Relaxed structures: Ti3MnPd4

One point defect at a time was put into Ti3MnPd4: Ti vacancy (8-fold site); Mn-on-Ti antisite (8-fold site); Ti vacancy (14-fold site). The perfect cell has 32 atoms. Its lattice was held, and the atoms relaxed.

A neutral Ti vacancy (8-fold site) in Ti3MnPd4 (P4/mmm), 32-atom cell, relaxed in PBEsol:
{"group": "I4/mmm", "cell": {"a": 6.173, "c": 24.189}, "sites": [["Mn", "4d", 0, 0.5, 0.25], ["Mn", "4e", 0, 0, 0.2518], ["Pd", "4e", 0, 0, 0.1354], ["Pd", "4e", 0, 0, 0.3733], ["Pd", "8g", 0, 0.5, 0.1317], ["Pd", "16m", 0.2375, 0.2375, 0.0577], ["Ti", "2b", 0, 0, 0.5], ["Ti", "4c", 0, 0.5, 0], ["Ti", "16m", 0.2466, 0.2466, 0.3088]]}

A neutral Mn-on-Ti antisite (8-fold site) in Ti3MnPd4 (P4/mmm), 32-atom cell, spin-polarized, relaxed in PBEsol:
{"group": "I4/mmm", "cell": {"a": 6.173, "c": 24.189}, "sites": [["Mn", "2a", 0, 0, 0], ["Mn", "4d", 0, 0.5, 0.25], ["Mn", "4e", 0, 0, 0.25], ["Pd", "4e", 0, 0, 0.1321], ["Pd", "4e", 0, 0, 0.3678], ["Pd", "8g", 0, 0.5, 0.1324], ["Pd", "16m", 0.2488, 0.2488, 0.4409], ["Ti", "2b", 0, 0, 0.5], ["Ti", "4c", 0, 0.5, 0], ["Ti", "16m", 0.2497, 0.2497, 0.3085]]}

A neutral Ti vacancy (14-fold site) in Ti3MnPd4 (P4/mmm), 32-atom cell, spin-polarized, relaxed in PBEsol:
{"group": "I4mm", "cell": {"a": 6.173, "c": 24.189}, "sites": [["Mn", "8c", 0.241, 0.241, 0.9991], ["Pd", "2a", 0, 0, 0.1878], ["Pd", "2a", 0, 0, 0.3059], ["Pd", "2a", 0, 0, 0.6948], ["Pd", "2a", 0, 0, 0.8156], ["Pd", "4b", 0, 0.5, 0.1912], ["Pd", "4b", 0, 0.5, 0.3108], ["Pd", "8c", 0.2302, 0.2302, 0.3853], ["Pd", "8c", 0.2397, 0.2397, 0.6167], ["Ti", "2a", 0, 0, 0.06], ["Ti", "2a", 0, 0, 0.5466], ["Ti", "2a", 0, 0, 0.9397], ["Ti", "4b", 0, 0.5, 0.0577], ["Ti", "4b", 0, 0.5, 0.4413], ["Ti", "8c", 0.2495, 0.2495, 0.7504]]}
